Relaxed crystal structures

Sr7W4O19 (C2/m), relaxed in r2SCAN+rVV10:
{"group": "C2/m", "cell": {"a": 13.656, "b": 5.572, "c": 10.403, "beta": 98.21}, "sites": [["Sr", "2a", 0, 0, 0], ["Sr", "4i", 0.0822, 0, 0.6615], ["Sr", "4i", 0.2919, 0, 0.9115], ["Sr", "4i", 0.3602, 0, 0.5475], ["W", "4i", 0.1753, 0, 0.2823], ["W", "4i", 0.4631, 0, 0.1807], ["O", "2b", 0, 0.5, 0], ["O", "4i", 0.1014, 0, 0.4285], ["O", "4i", 0.195, 0, 0.1109], ["O", "4i", 0.4532, 0, 0.3564], ["O", "8j", 0.0712, 0.2593, 0.2152], ["O", "8j", 0.1227, 0.2539, 0.871], ["O", "8j", 0.2416, 0.257, 0.6542]]}

Sr2ZnGe2O7 (P-421m), relaxed in r2SCAN+rVV10:
{"group": "P-42_1m", "cell": {"a": 8.12, "c": 5.305}, "sites": [["Sr", "4e", 0.1647, 0.6647, 0.4937], ["Zn", "2a", 0, 0, 0], ["Ge", "4e", 0.3565, 0.8565, 0.0475], ["O", "2c", 0, 0.5, 0.82], ["O", "4e", 0.3615, 0.8615, 0.7233], ["O", "8f", 0.0817, 0.1782, 0.7912]]}

NaSr3NbO6 (R-3c), relaxed in r2SCAN+rVV10:
{"group": "R-3c", "cell": {"a": 9.743, "c": 11.535}, "sites": [["Na", "6a", 0, 0, 0.25], ["Sr", "18e", 0.3529, 0, 0.25], ["Nb", "6b", 0, 0, 0], ["O", "36f", 0.0252, 0.1794, 0.4001]]}

Sr2SnO4 (P42/ncm), relaxed in r2SCAN+rVV10:
{"group": "P4_2/ncm", "origin": 2, "cell": {"a": 5.748, "c": 12.483}, "sites": [["Sr", "8i", 0.0108, 0.0108, 0.1468], ["Sn", "4c", 0, 0, 0.5], ["O", "4a", 0.75, 0.25, 0], ["O", "4e", 0.25, 0.25, 0.476], ["O", "8i", 0.035, 0.035, 0.6631]]}

Sr3(BO3)2 (R-3c), relaxed in r2SCAN+rVV10:
{"group": "R-3c", "cell": {"a": 9.041, "c": 12.355}, "sites": [["Sr", "18e", 0.3558, 0, 0.25], ["B", "12c", 0, 0, 0.1156], ["O", "36f", 0.0106, 0.1586, 0.3858]]}

SrHfO3 (I4/mcm), relaxed in r2SCAN+rVV10:
{"group": "I4/mcm", "cell": {"a": 5.723, "c": 8.28}, "sites": [["Sr", "4b", 0, 0.5, 0.25], ["Hf", "4c", 0, 0, 0], ["O", "4a", 0, 0, 0.25], ["O", "8h", 0.1948, 0.6948, 0]]}
